Relaxed crystal structures

MnFe3Al2 (Cmmm), relaxed in r2SCAN:
{"group": "Cmmm", "cell": {"a": 3.451, "b": 11.605, "c": 3.796}, "sites": [["Mn", "2a", 0, 0, 0], ["Fe", "2c", 0.5, 0, 0.5], ["Fe", "4j", 0, 0.1669, 0.5], ["Al", "4i", 0, 0.3385, 0]]}

Fe2MnGa (P4/nmm), relaxed in r2SCAN:
{"group": "P4/nmm", "origin": 2, "cell": {"a": 2.858, "c": 13.068}, "sites": [["Ga", "2c", 0.25, 0.25, 0.0829], ["Mn", "2c", 0.25, 0.25, 0.7891], ["Fe", "2c", 0.25, 0.25, 0.3347], ["Fe", "2c", 0.25, 0.25, 0.5548]]}

MnFe2Hg (P4/nmm), relaxed in r2SCAN:
{"group": "P4/nmm", "origin": 2, "cell": {"a": 3.01, "c": 13.262}, "sites": [["Hg", "2c", 0.25, 0.25, 0.0904], ["Mn", "2c", 0.25, 0.25, 0.7631], ["Fe", "2c", 0.25, 0.25, 0.351], ["Fe", "2c", 0.25, 0.25, 0.5526]]}

Mn2Fe9Hg3 (P4/mmm), relaxed in r2SCAN:
{"group": "P4/mmm", "cell": {"a": 2.905, "c": 24.322}, "sites": [["Hg", "1a", 0, 0, 0], ["Hg", "2h", 0.5, 0.5, 0.1147], ["Mn", "2g", 0, 0, 0.2031], ["Fe", "2h", 0.5, 0.5, 0.2694], ["Fe", "2g", 0, 0, 0.3266], ["Fe", "2h", 0.5, 0.5, 0.3844], ["Fe", "2g", 0, 0, 0.4425], ["Fe", "1d", 0.5, 0.5, 0.5]]}

Mn2Fe8Hg3 (P-4m2), relaxed in r2SCAN:
{"group": "P-4m2", "cell": {"a": 2.92, "c": 22.677}, "sites": [["Hg", "1a", 0, 0, 0], ["Hg", "2g", 0, 0.5, 0.1217], ["Mn", "2g", 0, 0.5, 0.7852], ["Fe", "2g", 0, 0.5, 0.2853], ["Fe", "2g", 0, 0.5, 0.654], ["Fe", "2g", 0, 0.5, 0.4077], ["Fe", "2g", 0, 0.5, 0.5305]]}

Mn4Fe10Hg3 (P-4m2), relaxed in r2SCAN:
{"group": "P-4m2", "cell": {"a": 2.941, "c": 28.241}, "sites": [["Hg", "1a", 0, 0, 0], ["Hg", "2g", 0, 0.5, 0.0972], ["Mn", "2g", 0, 0.5, 0.8288], ["Fe", "2g", 0, 0.5, 0.2272], ["Fe", "2g", 0, 0.5, 0.7252], ["Fe", "2g", 0, 0.5, 0.324], ["Fe", "2g", 0, 0.5, 0.6263], ["Fe", "2g", 0, 0.5, 0.4202], ["Mn", "2g", 0, 0.5, 0.5255]]}

Mn4Fe6Hg3 (P-4m2), relaxed in r2SCAN:
{"group": "P-4m2", "cell": {"a": 2.973, "c": 22.326}, "sites": [["Hg", "1a", 0, 0, 0], ["Hg", "2g", 0, 0.5, 0.1206], ["Mn", "2g", 0, 0.5, 0.7889], ["Fe", "2g", 0, 0.5, 0.2808], ["Fe", "2g", 0, 0.5, 0.6591], ["Fe", "2g", 0, 0.5, 0.3997], ["Mn", "2g", 0, 0.5, 0.532]]}

MnFe4Hg (P4/nmm), relaxed in r2SCAN:
{"group": "P4/nmm", "origin": 2, "cell": {"a": 2.943, "c": 19.267}, "sites": [["Hg", "2c", 0.25, 0.25, 0.0648], ["Mn", "2c", 0.25, 0.25, 0.8303], ["Fe", "2c", 0.25, 0.25, 0.2504], ["Fe", "2c", 0.25, 0.25, 0.6794], ["Fe", "2c", 0.25, 0.25, 0.3928], ["Fe", "2c", 0.25, 0.25, 0.5354]]}

MnFe6Hg (P4/nmm), relaxed in r2SCAN:
{"group": "P4/nmm", "origin": 2, "cell": {"a": 2.914, "c": 25.218}, "sites": [["Hg", "2c", 0.25, 0.25, 0.0507], ["Mn", "2c", 0.25, 0.25, 0.8677], ["Fe", "2c", 0.25, 0.25, 0.1951], ["Fe", "2c", 0.25, 0.25, 0.7501], ["Fe", "2c", 0.25, 0.25, 0.3056], ["Fe", "2c", 0.25, 0.25, 0.6386], ["Fe", "2c", 0.25, 0.25, 0.4167], ["Fe", "2c", 0.25, 0.25, 0.5278]]}

MnFe4Hg (Cmcm), relaxed in r2SCAN:
{"group": "Cmcm", "cell": {"a": 2.931, "b": 39.336, "c": 2.919}, "sites": [["Hg", "4c", 0, 0.034, 0.25], ["Mn", "4c", 0, 0.4134, 0.25], ["Fe", "4c", 0, 0.1266, 0.25], ["Fe", "4c", 0, 0.3386, 0.25], ["Fe", "4c", 0, 0.197, 0.25], ["Fe", "4c", 0, 0.2675, 0.25]]}

MnFe4Hg (Cmcm), relaxed in r2SCAN:
{"group": "Cmcm", "cell": {"a": 2.932, "b": 78.709, "c": 2.939}, "sites": [["Hg", "4c", 0, 0.0179, 0.25], ["Hg", "4c", 0, 0.5528, 0.25], ["Mn", "4c", 0, 0.9209, 0.25], ["Mn", "4c", 0, 0.5992, 0.25], ["Fe", "4c", 0, 0.8816, 0.25], ["Fe", "4c", 0, 0.6356, 0.25], ["Fe", "4c", 0, 0.8466, 0.25], ["Fe", "4c", 0, 0.671, 0.25], ["Fe", "4c", 0, 0.8115, 0.25], ["Fe", "4c", 0, 0.7061, 0.25], ["Fe", "4c", 0, 0.7764, 0.25], ["Fe", "4c", 0, 0.7412, 0.25]]}
